Relaxed structures: FrLiHgS2

The amount of In in FrLiHgS2 was varied, by putting it in place of one Hg atom in cells of 45 and 25 atoms. In each cell the atoms and the lattice relaxed.

In substituting for Hg in FrLiHgS2 (I-4m2), 11.1% In, spin-polarized, relaxed in r2SCAN (VASP):
{"group": "I-4m2", "cell": {"a": 12.968, "c": 14.495}, "sites": [["Fr", "2c", 0, 0.5, 0.25], ["Fr", "8h", 0.167, 0.333, 0.75], ["Fr", "8i", 0, 0.1695, 0.2469], ["Hg", "8g", 0.1655, 0.1655, 0], ["Hg", "8i", 0, 0.3345, 0.4997], ["In", "2b", 0, 0, 0.5], ["Li", "2a", 0, 0, 0], ["Li", "8g", 0.171, 0.171, 0.5], ["Li", "8i", 0, 0.3334, 0.9983], ["S", "4f", 0, 0.5, 0.5998], ["S", "8i", 0, 0.1584, 0.5957], ["S", "8i", 0, 0.1664, 0.9005], ["S", "16j", 0.1672, 0.332, 0.0987]]}

In substituting for Hg in FrLiHgS2 (I-4m2), 11.1% In, spin-polarized, relaxed in PBEsol (VASP):
{"group": "I-4m2", "cell": {"a": 12.785, "c": 14.221}, "sites": [["Fr", "2c", 0, 0.5, 0.25], ["Fr", "8h", 0.1667, 0.3333, 0.75], ["Fr", "8i", 0, 0.1687, 0.2479], ["Hg", "8g", 0.1656, 0.1656, 0], ["Hg", "8i", 0, 0.3349, 0.4989], ["In", "2b", 0, 0, 0.5], ["Li", "2a", 0, 0, 0], ["Li", "8g", 0.1711, 0.1711, 0.5], ["Li", "8i", 0, 0.333, 0.9993], ["S", "4f", 0, 0.5, 0.6019], ["S", "8i", 0, 0.16, 0.5981], ["S", "8i", 0, 0.1665, 0.8979], ["S", "16j", 0.167, 0.3321, 0.1018]]}

In substituting for Hg in FrLiHgS2 (I-4m2), 20% In, relaxed in r2SCAN (VASP):
{"group": "I-4", "cell": {"a": 9.711, "c": 14.544}, "sites": [["Fr", "2b", 0, 0, 0.5], ["Fr", "8g", 0.1029, 0.7028, 0.0036], ["Hg", "8g", 0.1052, 0.204, 0.2419], ["In", "2d", 0, 0.5, 0.75], ["Li", "2c", 0, 0.5, 0.25], ["Li", "8g", 0.1, 0.1886, 0.7491], ["S", "4e", 0, 0, 0.1502], ["S", "8g", 0.0915, 0.7054, 0.3496], ["S", "8g", 0.0959, 0.6889, 0.6552]]}

In substituting for Hg in FrLiHgS2 (I-4m2), 20% In, relaxed in PBEsol (VASP):
{"group": "I-4", "cell": {"a": 9.567, "c": 14.293}, "sites": [["Fr", "2b", 0, 0, 0.5], ["Fr", "8g", 0.102, 0.7029, 0.003], ["Hg", "8g", 0.1042, 0.2035, 0.2436], ["In", "2d", 0, 0.5, 0.75], ["Li", "2c", 0, 0.5, 0.25], ["Li", "8g", 0.1004, 0.1892, 0.7491], ["S", "4e", 0, 0, 0.1475], ["S", "8g", 0.0926, 0.7047, 0.3524], ["S", "8g", 0.097, 0.6903, 0.6525]]}
